Relaxed structures from a DFT study of interstitial H in amorphous Ga2O3

They can include metastable forms and reference structures, such as a clean host or a free molecule. Learned potentials proposed many of the starting structures, and made any amorphous part.

A periodic cell (Ga72HO108, charge -1), relaxed in r2SCAN:
181
Lattice="12.8758 0 0 0 12.8758 0 0 0 12.8758" pbc="T T T"
O 0.057 3.058 0.035
Ga 1.11 7.609 0.101
Ga 11.012 9.5 0.122
O 1.723 0.759 0.159
O 2.971 3.449 0.174
O 2.549 8.87 0.22
O 7.887 6.256 0.348
O 1.198 11.031 0.334
Ga 11.335 2.216 0.709
O 12.556 8.647 0.784
Ga 1.535 2.427 0.884
Ga 4.755 3.14 0.931
O 2.574 6.461 0.882
Ga 3.846 7.806 0.878
O 8.358 12.044 0.945
O 12.03 0.46 1.02
O 4.689 1.249 1.14
O 10.787 4.32 1.197
Ga 6.982 10.788 1.154
O 6.329 4.139 1.284
Ga 6.69 7.41 1.253
O 9.543 2.046 1.435
O 7.586 9.041 1.398
Ga 12.228 5.417 1.526
O 10.421 9.436 1.907
Ga 1.32 10.588 2.103
Ga 8.894 0.463 2.15
Ga 2.642 5.193 2.24
O 4.828 8.624 2.208
O 5.607 11.447 2.168
O 3.872 3.779 2.527
O 0.806 4.818 2.518
O 11.411 6.738 2.54
Ga 5.529 0.387 2.581
O 11.755 2.34 2.649
Ga 11.947 8.502 2.599
O 1.568 2.298 2.74
O 2.862 11.225 2.702
O 7.231 1.092 2.78
O 6.286 6.46 2.828
Ga 8.859 9.232 2.831
Ga 12.009 0.263 2.879
Ga 7.023 4.742 2.852
Ga 10.017 3.221 2.985
O 8.845 4.752 3.004
O 0.969 8.882 2.959
Ga 4.332 10.329 3.139
O 12.848 11.417 3.155
O 10.215 12.745 3.314
O 3.303 6.396 3.489
Ga 0.13 3.35 3.575
O 8.842 7.531 3.619
O 8.06 10.678 3.558
Ga 10.084 6.026 3.654
Ga 3.179 2.489 3.775
O 4.447 1.035 3.926
Ga 4.899 7.391 3.855
O 11.175 4.429 4.019
O 6.557 3.566 4.176
O 9.316 2.132 4.404
O 11.411 9.095 4.376
Ga 7.477 1.967 4.506
Ga 1.959 8.479 4.466
O 3.739 8.904 4.474
O 12.29 0.86 4.665
O 6.225 8.449 4.718
Ga 12.565 10.488 4.774
O 4.731 11.245 4.835
O 2.754 3.958 5.01
Ga 10.401 0.662 5.104
Ga 7.667 7.388 5.098
O 6.956 0.266 5.233
O 2.344 1.425 5.177
Ga 7.816 11.43 5.174
Ga 3.082 5.728 5.306
Ga 3.668 12.812 5.337
O 0.217 3.679 5.392
O 10.661 6.452 5.416
O 1.618 6.947 5.402
O 4.867 6.27 5.583
O 1.113 9.626 5.657
Ga 10.532 8.248 5.798
Ga 5.227 9.707 5.767
Ga 6.089 4.317 5.91
Ga 11.738 4.902 5.861
O 7.599 5.636 5.852
Ga 0.602 0.166 5.977
H 4.756 3.537 6.043
O 9.361 12.076 5.966
O 8.732 8.513 6.132
O 12.065 11.649 6.093
O 2.159 11.971 6.082
Ga 1.68 2.855 6.192
O 6.846 10.492 6.481
O 7.087 2.596 6.565
Ga 6.373 0.805 6.888
O 10.38 1.343 6.899
O 4.597 0.405 7.038
O 0.579 1.546 7.18
O 12.706 5.96 7.23
Ga 1.258 7.091 7.236
O 4.545 8.731 7.184
O 11.271 9.095 7.235
Ga 1.925 10.398 7.21
O 10.917 4.169 7.433
O 2.856 6.102 7.441
Ga 5.047 6.938 7.499
Ga 7.556 9.168 7.62
Ga 8.208 6.011 7.653
O 6.914 7.387 7.71
Ga 9.341 12.861 7.667
Ga 11.708 10.847 7.815
O 2.385 3.208 7.873
O 5.213 5.079 7.914
O 7.684 0.578 8.156
Ga 11.013 2.482 8.172
O 1.409 8.654 8.2
O 0.599 11.321 8.155
Ga 7.821 2.65 8.343
O 9.82 6.633 8.256
O 3.475 10.792 8.277
Ga 3.395 4.627 8.364
O 7.724 4.529 8.592
Ga 11.431 5.636 8.576
Ga 3.928 12.567 8.636
O 10.587 12.052 8.719
Ga 1.285 1.992 8.894
Ga 10.528 8.445 8.874
O 8.919 9.276 8.859
Ga 4.583 9.355 9.024
O 2.298 0.396 9.237
O 6.423 9.9 9.153
O 9.417 2.356 9.255
O 12.322 2.222 9.399
O 6.196 2.604 9.358
Ga 5.966 4.458 9.515
O 11.856 7.334 9.501
O 4.728 7.481 9.454
O 11.697 9.923 9.634
Ga 0.452 8.953 9.825
Ga 1.069 11.993 9.777
O 5.283 12.611 9.908
O 3.992 4.378 10.063
O 12.21 4.885 10.174
Ga 7.881 9.729 10.36
O 1.552 2.94 10.523
O 1.532 10.386 10.54
Ga 10.79 11.757 10.64
O 8.948 11.109 10.793
O 12.648 12.696 10.824
Ga 5.777 1.592 10.862
O 6.431 5.546 10.916
Ga 5.77 7.276 10.941
O 4.232 9.735 10.851
Ga 12.605 3.223 10.99
Ga 9.163 2.027 11.096
O 7.442 8.094 11.099
O 3.937 1.455 11.243
Ga 3.233 3.193 11.227
Ga 12.115 6.469 11.178
O 0.757 7.713 11.157
Ga 5.214 11.254 11.157
O 7.441 1.055 11.44
O 9.93 0.405 11.548
O 10.24 6.048 11.619
O 10.81 2.885 11.76
O 9.963 8.663 11.816
O 8.423 3.663 11.887
O 5.533 3.208 12.024
Ga 8.87 7.263 12.009
Ga 2.62 10.329 12.011
Ga 8.297 12.361 11.961
O 6.724 11.002 12.147
O 11.387 11.111 12.325
Ga 6.885 4.511 12.419
Ga 9.971 4.45 12.431
O 3.875 11.661 12.421
Ga 0.005 12.301 12.643
Ga 3.479 0.5 12.782
O -0.001 6.047 12.845
O 5.333 7.344 12.785

A periodic cell (Ga72HO108, charge -1), relaxed in HSE06:
181
Lattice="12.8758 0 0 0 12.8758 0 0 0 12.8758" pbc="T T T"
O 0.058 3.049 0.031
Ga 1.106 7.608 0.088
Ga 11.021 9.492 0.135
O 1.725 0.763 0.174
O 2.97 3.44 0.172
O 2.55 8.86 0.188
O 1.192 11.032 0.341
O 7.872 6.264 0.353
Ga 11.345 2.217 0.72
O 12.565 8.644 0.796
Ga 1.534 2.429 0.889
Ga 4.751 3.14 0.929
O 2.567 6.468 0.888
Ga 3.839 7.807 0.872
O 8.361 12.038 0.934
O 12.031 0.459 1.026
O 4.688 1.25 1.142
O 10.799 4.312 1.193
Ga 6.981 10.791 1.151
O 6.319 4.15 1.284
Ga 6.676 7.414 1.262
O 9.557 2.042 1.448
O 7.574 9.044 1.406
Ga 12.23 5.418 1.52
O 10.427 9.423 1.915
Ga 8.906 0.452 2.133
Ga 1.317 10.596 2.11
Ga 2.641 5.202 2.247
O 4.818 8.613 2.206
O 5.614 11.441 2.178
O 3.863 3.781 2.519
O 0.806 4.818 2.508
O 11.42 6.732 2.544
Ga 5.52 0.379 2.575
Ga 11.954 8.494 2.606
O 1.573 2.315 2.744
O 11.766 2.337 2.656
O 2.871 11.216 2.682
O 7.236 1.059 2.764
Ga 7.038 4.745 2.84
O 6.292 6.459 2.84
Ga 8.86 9.225 2.824
Ga 12.006 0.258 2.884
Ga 10.029 3.216 2.991
O 8.858 4.75 2.998
O 0.966 8.898 2.974
Ga 4.331 10.326 3.142
O 12.853 11.422 3.166
O 10.215 12.751 3.312
O 3.303 6.392 3.494
Ga 0.136 3.359 3.571
O 8.848 7.53 3.62
O 8.084 10.671 3.564
Ga 10.092 6.021 3.652
Ga 3.183 2.498 3.778
O 4.449 1.036 3.921
Ga 4.891 7.396 3.867
O 11.18 4.422 4.022
O 6.607 3.542 4.156
O 9.323 2.125 4.406
O 11.424 9.089 4.381
Ga 7.492 1.93 4.463
Ga 1.964 8.486 4.472
O 3.739 8.916 4.464
O 12.283 0.845 4.673
O 6.229 8.461 4.707
Ga 12.572 10.483 4.778
O 4.719 11.246 4.841
O 2.779 3.964 5.028
Ga 10.404 0.664 5.107
Ga 7.663 7.393 5.087
O 6.967 0.265 5.231
O 2.365 1.439 5.178
Ga 7.832 11.427 5.17
Ga 3.086 5.74 5.319
Ga 3.666 12.821 5.34
O 0.235 3.691 5.384
O 10.668 6.447 5.405
O 1.623 6.959 5.406
O 4.828 6.353 5.598
O 1.129 9.641 5.657
O 7.598 5.639 5.846
Ga 10.533 8.239 5.789
Ga 5.236 9.712 5.764
Ga 6.186 4.267 5.897
Ga 11.746 4.901 5.861
Ga 0.589 0.162 5.99
H 4.778 3.659 6.008
O 9.363 12.093 5.964
O 8.735 8.498 6.127
O 12.071 11.636 6.1
O 2.152 11.988 6.083
Ga 1.692 2.86 6.191
O 6.863 10.489 6.469
O 7.089 2.592 6.575
Ga 6.379 0.801 6.881
O 10.392 1.337 6.912
O 4.606 0.405 7.037
O 0.592 1.553 7.171
O 12.694 5.969 7.224
Ga 1.248 7.095 7.236
O 4.565 8.752 7.192
O 11.262 9.092 7.226
Ga 1.92 10.413 7.213
O 10.931 4.164 7.43
O 2.822 6.1 7.455
Ga 5.05 6.949 7.49
Ga 7.56 9.163 7.61
Ga 8.202 6.017 7.652
O 6.916 7.389 7.694
Ga 9.347 12.863 7.666
Ga 11.706 10.836 7.819
O 2.385 3.215 7.876
O 5.179 5.104 7.942
O 7.69 0.585 8.144
Ga 11.002 2.487 8.181
O 9.817 6.62 8.243
O 1.39 8.659 8.195
O 0.592 11.325 8.16
O 3.47 10.8 8.272
Ga 7.807 2.653 8.357
Ga 3.377 4.643 8.382
O 7.697 4.533 8.571
Ga 11.431 5.632 8.572
Ga 3.921 12.57 8.633
O 10.566 12.022 8.721
Ga 1.284 1.997 8.886
Ga 10.533 8.432 8.857
O 8.921 9.253 8.851
Ga 4.598 9.367 9.024
O 6.438 9.903 9.143
O 2.29 0.396 9.236
O 9.405 2.37 9.26
O 12.32 2.22 9.392
O 6.191 2.616 9.369
Ga 5.945 4.466 9.515
O 11.838 7.317 9.501
O 4.748 7.501 9.461
O 11.699 9.907 9.623
Ga 0.455 8.957 9.824
Ga 1.062 11.995 9.779
O 5.266 12.619 9.909
O 3.974 4.372 10.077
O 12.194 4.877 10.177
Ga 7.886 9.711 10.34
O 1.54 2.935 10.518
O 1.526 10.392 10.543
Ga 10.778 11.745 10.645
O 4.229 9.763 10.837
O 8.943 11.078 10.815
O 12.639 12.678 10.83
Ga 5.774 1.605 10.87
O 6.423 5.536 10.923
Ga 5.779 7.27 10.948
Ga 12.599 3.216 10.985
Ga 9.158 2.019 11.098
O 7.45 8.089 11.102
Ga 3.213 3.186 11.228
Ga 12.098 6.463 11.175
O 0.733 7.713 11.151
Ga 5.202 11.273 11.163
O 3.938 1.462 11.254
O 7.436 1.05 11.429
O 9.909 0.388 11.526
O 10.227 6.029 11.625
O 10.809 2.867 11.766
O 9.984 8.631 11.845
O 8.426 3.651 11.906
Ga 8.28 12.35 11.95
O 5.543 3.2 12.036
Ga 8.869 7.254 12.02
Ga 2.615 10.336 12.011
O 6.705 11.029 12.157
O 11.381 11.099 12.326
Ga 9.977 4.433 12.432
Ga 6.887 4.504 12.422
O 3.86 11.671 12.417
Ga 12.866 12.289 12.647
Ga 3.474 0.508 12.787
O 12.863 6.055 12.84
O 5.33 7.353 12.785

A periodic cell (Ga72HO108, charge -1), relaxed in r2SCAN:
181
Lattice="12.8758 0 0 0 12.8758 0 0 0 12.8758" pbc="T T T"
Ga 3.442 0.488 0.017
O 0.057 3.115 0.079
Ga 1.145 7.616 0.073
O 2.562 8.868 0.098
Ga 11.139 9.421 0.103
O 1.693 0.813 0.212
O 2.968 3.526 0.254
O 7.971 6.319 0.26
O 1.193 11.065 0.343
Ga 11.356 2.204 0.724
Ga 3.954 7.884 0.711
Ga 6.78 7.6 0.823
Ga 1.535 2.479 0.944
O 2.657 6.522 0.854
O 12.683 8.702 0.868
O 11.975 0.426 1.014
O 8.355 12.04 0.977
Ga 4.764 3.204 1.052
O 4.617 1.312 1.246
O 10.797 4.343 1.185
Ga 6.928 10.859 1.225
O 7.573 9.124 1.403
O 9.566 2.038 1.468
O 6.285 4.408 1.504
Ga 12.276 5.394 1.479
H 5.632 5.717 1.738
O 10.421 9.376 1.824
O 5.46 6.724 1.858
O 4.588 8.976 2.102
Ga 1.267 10.62 2.124
Ga 8.889 0.466 2.154
Ga 2.673 5.247 2.191
O 5.564 11.568 2.205
O 0.859 4.827 2.486
Ga 5.51 0.473 2.643
O 11.792 2.326 2.638
O 3.859 3.829 2.609
O 11.513 6.696 2.561
Ga 11.95 8.483 2.612
O 7.227 1.143 2.779
O 1.591 2.332 2.801
Ga 8.89 9.235 2.819
O 2.717 11.447 2.769
Ga 11.983 0.269 2.892
Ga 10.047 3.158 3.043
O 0.956 8.925 3.05
O 8.93 4.668 3.084
Ga 4.195 10.532 3.114
O 12.765 11.415 3.16
Ga 7.093 4.982 3.288
O 10.19 12.753 3.341
O 3.362 6.373 3.542
O 8.966 7.527 3.547
Ga 4.751 7.64 3.485
O 8.047 10.679 3.538
Ga 0.141 3.375 3.595
Ga 10.176 5.976 3.642
Ga 3.196 2.503 3.842
O 4.457 1.075 4.024
O 11.284 4.347 4.067
O 11.304 9.116 4.329
O 6.445 3.538 4.388
Ga 7.437 1.971 4.489
O 9.281 2.116 4.469
O 6.116 8.285 4.549
O 3.658 8.965 4.459
Ga 1.905 8.472 4.554
O 12.255 0.911 4.678
Ga 7.526 7.025 4.788
Ga 12.486 10.473 4.775
O 4.697 11.256 4.843
Ga 10.38 0.629 5.14
O 2.288 1.398 5.195
Ga 7.762 11.429 5.16
O 6.932 0.305 5.277
O 3.118 3.841 5.273
Ga 3.23 5.676 5.306
O 0.441 3.811 5.379
O 10.762 6.425 5.387
Ga 3.61 12.79 5.362
O 1.789 6.909 5.502
Ga 10.373 8.201 5.696
O 0.992 9.588 5.708
Ga 5.176 9.608 5.662
O 5.011 5.968 5.781
Ga 11.84 4.907 5.894
Ga 0.572 0.196 5.963
O 8.549 8.207 6.016
O 2.081 11.94 6.047
O 9.293 12.068 5.986
Ga 6.186 4.41 6.109
O 7.748 5.474 6.059
O 11.987 11.685 6.056
Ga 1.745 2.835 6.26
O 6.809 10.36 6.369
O 6.792 2.671 6.782
Ga 6.277 0.833 6.917
O 10.353 1.331 6.932
O 4.516 0.402 7.062
O 4.583 8.641 7.133
O 11.153 9.115 7.103
O 0.561 1.559 7.199
Ga 1.85 10.402 7.207
O 12.799 5.928 7.269
Ga 1.352 7.054 7.32
O 10.987 4.162 7.45
Ga 7.516 8.983 7.454
O 2.953 6.111 7.624
Ga 5.011 6.829 7.577
Ga 9.271 0.001 7.675
Ga 8.242 5.964 7.779
Ga 11.613 10.852 7.755
O 6.879 7.259 7.922
O 2.386 3.166 7.967
O 5.218 4.833 7.957
O 0.512 11.338 8.125
O 7.619 0.604 8.158
Ga 10.98 2.479 8.204
O 1.427 8.666 8.211
O 3.452 10.782 8.178
O 9.863 6.601 8.307
Ga 7.742 2.638 8.473
Ga 3.384 4.569 8.485
Ga 11.516 5.619 8.615
Ga 10.52 8.412 8.744
O 8.908 9.301 8.656
O 10.482 12.014 8.717
Ga 3.887 12.535 8.667
O 7.733 4.513 8.793
Ga 1.244 1.975 8.941
Ga 4.533 9.353 8.949
O 6.381 9.851 9.08
O 2.261 0.376 9.27
O 9.387 2.311 9.295
O 12.302 2.269 9.429
O 11.905 7.379 9.414
O 4.683 7.462 9.437
O 6.181 2.58 9.545
O 11.626 9.924 9.563
Ga 5.959 4.417 9.656
Ga 0.398 8.953 9.793
Ga 0.987 11.999 9.751
O 5.237 12.622 9.934
Ga 7.877 9.717 10.14
O 3.991 4.365 10.187
O 12.307 4.966 10.221
O 1.438 10.41 10.522
O 1.535 2.902 10.584
Ga 10.773 11.663 10.61
O 4.124 9.855 10.721
Ga 5.906 7.311 10.762
O 12.586 12.7 10.82
O 7.657 8.044 10.937
Ga 5.772 1.572 11.022
Ga 12.606 3.291 11.017
O 8.992 10.849 10.96
Ga 9.144 1.943 11.137
O 6.365 5.543 11.056
Ga 11.974 6.625 11.203
O 0.685 7.782 11.167
Ga 5.167 11.27 11.188
Ga 3.182 3.182 11.318
O 10.144 5.775 11.334
O 3.944 1.476 11.376
O 9.874 0.28 11.489
O 7.437 0.97 11.492
O 10.814 2.791 11.779
Ga 9.017 7.135 11.806
O 10.524 8.169 11.823
O 8.396 3.566 12.013
Ga 2.569 10.359 11.96
Ga 8.275 12.241 11.975
O 5.621 3.189 12.24
O 6.659 11.059 12.21
O 11.399 11.036 12.289
Ga 9.972 4.359 12.435
O 5.422 7.9 12.45
O 3.835 11.662 12.468
Ga 6.932 4.517 12.576
Ga 12.837 12.286 12.633
O 12.841 6.107 12.817

A periodic cell (Ga72HO108, charge -1), relaxed in HSE06:
181
Lattice="12.8758 0 0 0 12.8758 0 0 0 12.8758" pbc="T T T"
Ga 3.446 0.496 0.015
O 0.062 3.103 0.071
Ga 1.14 7.618 0.064
O 2.56 8.862 0.076
Ga 11.138 9.411 0.112
O 1.706 0.817 0.227
O 2.971 3.522 0.247
O 7.961 6.333 0.26
O 1.179 11.062 0.347
Ga 11.367 2.208 0.734
Ga 3.945 7.888 0.708
Ga 6.774 7.609 0.828
Ga 1.54 2.48 0.944
O 2.655 6.53 0.862
O 12.683 8.696 0.875
O 11.981 0.427 1.019
O 8.347 12.05 0.969
Ga 4.764 3.207 1.051
O 4.627 1.314 1.242
O 10.814 4.335 1.18
Ga 6.925 10.867 1.215
O 7.563 9.133 1.407
O 9.579 2.042 1.478
O 6.285 4.414 1.507
Ga 12.277 5.401 1.478
H 5.641 5.727 1.746
O 10.422 9.368 1.83
O 5.468 6.726 1.863
Ga 8.89 0.47 2.144
O 4.58 8.97 2.1
Ga 1.259 10.624 2.129
Ga 2.674 5.253 2.194
O 5.569 11.563 2.212
O 0.86 4.835 2.48
Ga 5.506 0.469 2.638
O 11.801 2.323 2.648
O 3.852 3.829 2.598
O 11.513 6.695 2.561
Ga 11.949 8.479 2.618
O 7.226 1.131 2.776
O 1.595 2.353 2.799
Ga 8.888 9.234 2.817
O 2.719 11.43 2.761
Ga 11.973 0.262 2.896
Ga 10.058 3.158 3.048
O 8.943 4.667 3.077
O 0.95 8.931 3.059
Ga 4.195 10.527 3.117
O 12.763 11.413 3.168
Ga 7.105 4.976 3.287
O 10.182 12.766 3.338
O 3.373 6.37 3.542
Ga 4.753 7.64 3.48
O 8.062 10.675 3.55
Ga 0.146 3.389 3.589
Ga 10.177 5.976 3.64
O 8.971 7.531 3.551
Ga 3.196 2.504 3.84
O 4.451 1.07 4.013
O 11.289 4.35 4.064
O 11.314 9.109 4.334
O 6.465 3.532 4.392
Ga 7.442 1.963 4.472
O 9.281 2.119 4.468
O 3.663 8.962 4.451
O 6.111 8.274 4.554
Ga 1.912 8.475 4.555
O 12.243 0.886 4.684
Ga 7.528 7.022 4.784
Ga 12.492 10.464 4.779
O 4.686 11.248 4.846
Ga 10.373 0.641 5.14
O 2.299 1.403 5.191
Ga 7.769 11.434 5.161
O 6.936 0.314 5.281
O 3.104 3.847 5.26
Ga 3.239 5.675 5.301
O 0.435 3.804 5.376
O 10.768 6.421 5.38
Ga 3.607 12.793 5.365
O 1.812 6.915 5.507
Ga 10.373 8.194 5.689
O 1.01 9.595 5.704
Ga 5.182 9.604 5.658
O 5.01 5.951 5.794
Ga 11.844 4.905 5.893
Ga 0.559 0.187 5.973
O 8.553 8.199 6.011
O 9.292 12.089 5.981
Ga 6.198 4.413 6.107
O 7.751 5.476 6.062
O 11.997 11.665 6.066
O 2.075 11.95 6.051
Ga 1.745 2.833 6.253
O 6.821 10.351 6.354
O 6.77 2.684 6.801
Ga 6.276 0.848 6.914
O 10.362 1.332 6.94
O 4.521 0.395 7.06
O 4.597 8.643 7.132
O 11.144 9.111 7.098
O 0.575 1.557 7.194
Ga 1.847 10.408 7.21
O 12.801 5.935 7.263
Ga 1.361 7.051 7.321
Ga 7.521 8.979 7.446
O 11.005 4.16 7.451
O 2.954 6.117 7.643
Ga 5.015 6.83 7.582
Ga 9.275 0.009 7.674
Ga 8.241 5.966 7.779
Ga 11.612 10.841 7.759
O 6.882 7.26 7.909
O 2.382 3.176 7.959
O 5.215 4.846 7.973
O 7.625 0.622 8.143
O 0.508 11.332 8.132
Ga 10.975 2.486 8.212
O 1.41 8.664 8.205
O 3.45 10.78 8.174
O 9.867 6.59 8.3
Ga 7.734 2.647 8.478
Ga 3.385 4.571 8.487
Ga 11.524 5.619 8.61
Ga 10.524 8.399 8.731
O 8.909 9.274 8.656
O 10.467 11.994 8.712
Ga 3.881 12.532 8.662
O 7.727 4.519 8.793
Ga 1.249 1.978 8.932
Ga 4.548 9.359 8.946
O 6.393 9.853 9.067
O 2.253 0.372 9.267
O 9.38 2.323 9.297
O 12.305 2.265 9.424
O 11.896 7.369 9.419
O 4.704 7.474 9.438
O 6.186 2.593 9.558
O 11.626 9.912 9.556
Ga 5.957 4.425 9.659
Ga 0.398 8.953 9.79
Ga 0.981 11.997 9.754
O 5.221 12.623 9.93
Ga 7.88 9.703 10.129
O 3.985 4.359 10.188
O 12.291 4.958 10.223
O 1.437 10.41 10.523
O 1.534 2.903 10.573
Ga 10.757 11.657 10.608
O 4.129 9.864 10.712
Ga 5.905 7.306 10.775
O 12.574 12.675 10.825
O 7.652 8.043 10.945
O 8.969 10.857 10.945
Ga 5.778 1.597 11.035
Ga 12.606 3.283 11.012
Ga 9.146 1.944 11.136
O 6.359 5.54 11.065
Ga 11.969 6.619 11.203
O 0.67 7.782 11.164
Ga 5.158 11.282 11.185
Ga 3.174 3.181 11.315
O 3.955 1.486 11.382
O 10.145 5.778 11.358
O 9.861 0.276 11.475
O 7.438 0.979 11.489
O 10.816 2.784 11.784
Ga 9.014 7.136 11.815
O 10.515 8.167 11.837
O 8.401 3.567 12.027
Ga 2.565 10.362 11.958
Ga 8.264 12.245 11.967
O 6.644 11.081 12.213
O 5.631 3.192 12.251
O 11.375 11.025 12.29
Ga 9.981 4.35 12.437
O 5.415 7.892 12.458
O 3.821 11.67 12.455
Ga 6.937 4.518 12.584
Ga 12.808 12.264 12.636
O 12.839 6.112 12.817

A periodic cell (Ga72HO108, charge -1), relaxed in r2SCAN:
181
Lattice="12.8758 0 0 0 12.8758 0 0 0 12.8758" pbc="T T T"
O 12.767 6.251 0.039
O 1.682 0.874 0.076
O 0.052 3.21 0.06
Ga 1.125 7.689 0.115
O 3.022 3.54 0.173
O 2.591 8.953 0.216
Ga 11.147 9.557 0.232
O 1.272 11.166 0.285
Ga 11.309 2.357 0.768
Ga 1.545 2.515 0.849
O 2.589 6.513 0.821
O 8.22 6.716 0.759
Ga 3.888 7.837 0.79
Ga 4.8 3.157 0.931
O 12.026 0.577 0.996
O 12.763 8.914 0.981
O 8.234 12.096 0.965
Ga 6.871 10.808 1.074
O 4.537 1.299 1.225
O 6.372 4.134 1.18
O 10.72 4.346 1.183
O 9.466 2.095 1.437
H 8.71 6.235 1.449
Ga 6.63 7.64 1.403
Ga 12.17 5.424 1.504
O 7.577 9.194 1.588
O 10.415 9.388 1.938
Ga 1.221 10.36 1.954
Ga 2.636 5.203 2.134
Ga 8.768 0.541 2.179
O 4.863 8.591 2.191
O 5.54 11.441 2.188
O 3.848 3.797 2.534
O 0.791 4.857 2.476
Ga 5.435 0.377 2.577
O 11.361 6.736 2.559
O 1.554 2.348 2.711
O 11.675 2.451 2.661
Ga 11.932 8.475 2.717
O 2.718 10.956 2.746
Ga 11.982 0.171 2.805
O 7.098 1.135 2.838
Ga 6.957 4.755 2.773
O 6.299 6.487 2.833
Ga 9.939 3.277 3.026
O 8.804 4.868 2.954
Ga 8.881 9.365 2.956
O 0.932 8.732 3.114
O 12.798 11.324 3.053
Ga 4.297 10.297 3.171
O 10.165 12.77 3.239
O 3.314 6.36 3.443
Ga 0.117 3.37 3.537
O 8.886 7.617 3.734
Ga 3.157 2.471 3.757
Ga 10.083 6.067 3.764
O 8.09 10.75 3.769
O 4.338 0.986 3.949
Ga 4.93 7.35 3.861
O 11.094 4.45 4.136
O 6.401 3.717 4.152
O 9.148 2.142 4.354
O 11.358 9.182 4.419
O 12.282 0.879 4.522
Ga 1.996 8.443 4.55
O 3.786 8.815 4.517
Ga 7.281 2.041 4.581
Ga 12.62 10.512 4.746
O 6.213 8.396 4.797
O 4.664 11.188 4.88
Ga 10.33 0.657 4.992
O 2.188 1.442 5.169
O 3.11 3.828 5.216
Ga 3.164 5.643 5.18
Ga 7.707 7.442 5.192
O 0.411 3.892 5.293
O 6.838 0.33 5.383
Ga 7.729 11.523 5.354
Ga 3.627 12.772 5.368
O 4.963 6.059 5.531
O 10.791 6.56 5.457
O 1.829 6.897 5.541
O 1.105 9.605 5.691
Ga 10.519 8.334 5.845
Ga 5.207 9.66 5.846
Ga 0.567 0.289 5.888
Ga 6.172 4.535 5.894
Ga 11.854 5.017 5.877
O 7.743 5.677 5.893
O 12.059 11.71 6.016
O 9.304 12.205 6.034
O 2.066 12.019 6.087
Ga 1.708 2.908 6.199
O 8.733 8.52 6.285
O 6.646 2.754 6.372
O 6.795 10.443 6.586
O 10.577 1.375 6.683
O 4.458 0.49 7.015
Ga 6.214 1.048 7.004
O 0.417 1.7 7.173
Ga 1.838 10.429 7.232
O 12.839 6.02 7.289
O 4.577 8.652 7.295
O 11.217 9.203 7.285
O 11.116 4.21 7.413
Ga 1.407 7.119 7.363
Ga 9.414 0.291 7.671
Ga 8.264 5.955 7.737
Ga 11.601 10.977 7.739
O 5.226 4.938 7.804
O 3.016 6.246 7.756
Ga 5.026 6.891 7.754
O 6.924 7.292 7.823
Ga 7.528 9.134 7.761
Ga 11.424 2.456 7.882
O 2.359 3.233 7.9
O 7.684 0.813 8.118
O 3.44 10.774 8.161
O 0.492 11.351 8.154
O 9.871 6.598 8.292
O 1.391 8.72 8.254
Ga 3.387 4.614 8.424
O 7.73 4.407 8.581
Ga 11.537 5.692 8.615
Ga 3.798 12.548 8.561
O 10.463 12.075 8.72
O 9.776 2.111 8.917
Ga 7.891 2.57 8.871
Ga 10.488 8.501 8.893
Ga 1.294 2.068 8.982
O 8.854 9.231 9.047
Ga 4.568 9.375 9.105
O 2.185 0.428 9.181
O 5.932 2.477 9.198
O 6.41 9.844 9.237
O 12.376 2.345 9.474
Ga 5.951 4.337 9.488
O 11.858 7.45 9.496
O 4.854 7.444 9.643
O 11.617 10.016 9.709
O 5.162 12.588 9.737
Ga 0.958 12.043 9.768
Ga 0.396 9.03 9.854
O 4.06 4.421 10.099
O 12.28 5.078 10.248
O 1.592 3.109 10.546
O 1.484 10.469 10.532
Ga 7.718 9.681 10.573
Ga 10.777 11.566 10.645
Ga 9.738 1.925 10.74
Ga 5.728 1.45 10.776
O 7.983 2.503 10.793
O 4.159 9.946 10.799
O 12.545 12.736 10.821
Ga 12.652 3.445 11.03
O 6.569 5.293 10.958
Ga 5.965 7.033 11.04
O 8.983 10.871 11.131
O 3.851 1.459 11.196
Ga 3.279 3.216 11.237
O 0.686 7.847 11.221
O 7.626 7.915 11.201
Ga 5.316 11.436 11.22
Ga 11.918 6.689 11.277
O 9.848 0.29 11.431
O 10.114 5.834 11.548
O 6.582 0.11 11.739
O 10.781 2.984 11.791
O 10.595 8.273 11.949
O 5.648 2.954 12.039
Ga 9.094 7.25 12.049
Ga 2.664 10.423 11.96
Ga 8.286 12.363 11.982
O 6.584 10.401 12.143
Ga 7.238 3.92 12.243
O 11.396 11.166 12.418
Ga 9.575 4.356 12.544
O 3.934 11.724 12.489
Ga 0.028 12.399 12.632
Ga 3.447 0.544 12.764
O 5.447 7.313 12.831
